Relaxed point defects in GeSb3Ni12 (P4/mmm)

Each is one defect in a periodic cell, named by the atoms that it adds and removes. Nearby atoms may have rearranged, and its site needn't be the most stable one. Unless it was free, the lattice is the bulk crystal's, which may come from another functional.

One interstitial C atom (CGe4Ni48Sb12), relaxed in r2SCAN with the lattice free:
65
Lattice="-5.2418 -5.2418 -7.1793 -5.2418 -5.2419 7.1792 -5.2418 5.2418 7.1793" pbc="T T T"
Ni -6.543 -3.925 -5.334
Ni -7.842 -2.626 -3.584
Sb -7.899 -5.242 -3.505
Sb -5.226 -2.569 -3.505
Ni -9.209 -6.53 -1.699
Ni -9.209 -3.953 -1.699
Ni -6.505 -3.963 -1.722
Ni -6.515 -1.259 -1.699
Ni -3.937 -1.259 -1.699
Ni -10.468 -7.958 0.002
Ge -10.468 -5.242 0.026
Ni -7.847 -5.242 0.023
Sb -7.852 -2.616 0.008
Ni -5.226 -2.621 0.023
Ni -10.468 -2.526 0.002
Ni -7.942 0 0.002
Ge -5.226 0 0.026
Ni -2.51 0 0.002
Ni -11.735 -6.534 1.74
Ni -9.201 -6.534 1.74
Ni -6.512 -3.956 1.75
Ni -11.735 -3.95 1.74
Ni -9.201 -3.95 1.74
Ni -6.518 -1.267 1.74
Ni -3.934 -1.267 1.74
C -10.468 0 1.669
Ni -6.518 1.267 1.741
Ni -3.934 1.267 1.741
Ni -11.785 -1.317 1.845
Ni -9.151 -1.317 1.845
Ni -9.151 1.317 1.845
Sb -13.066 -5.242 3.563
Ni -10.468 -5.242 3.607
Sb -7.87 -5.242 3.563
Ni -13.084 -2.616 3.596
Ni -7.852 -2.616 3.596
Sb -5.226 -2.598 3.563
Ni -10.468 0 3.6
Ni -5.226 0 3.607
Ni -7.852 2.616 3.596
Sb -5.226 2.598 3.563
Sb -10.468 -2.673 3.675
Sb -7.795 0 3.675
Ni -14.376 -6.576 5.343
Ni -14.376 -3.908 5.343
Ni -6.56 -3.908 5.343
Ni -11.756 -3.983 5.48
Ni -9.179 -3.983 5.48
Ni -11.747 -1.279 5.457
Ni -9.189 -1.279 5.457
Ni -6.485 -1.289 5.48
Ni -9.189 1.279 5.457
Ni -6.485 1.289 5.48
Sb -13.093 -2.626 7.187
Ni -10.468 -2.621 7.202
Sb -7.842 -2.626 7.187
Ge -10.468 0 7.2
Ni -7.847 0 7.202
Sb -7.842 2.625 7.187
Ni -11.753 -1.286 8.929
Ni -9.182 -1.286 8.929
Ni -9.182 1.286 8.929
Ni -10.468 0 10.741
Ni -11.802 -1.334 12.522
Ge -10.468 0 13.936
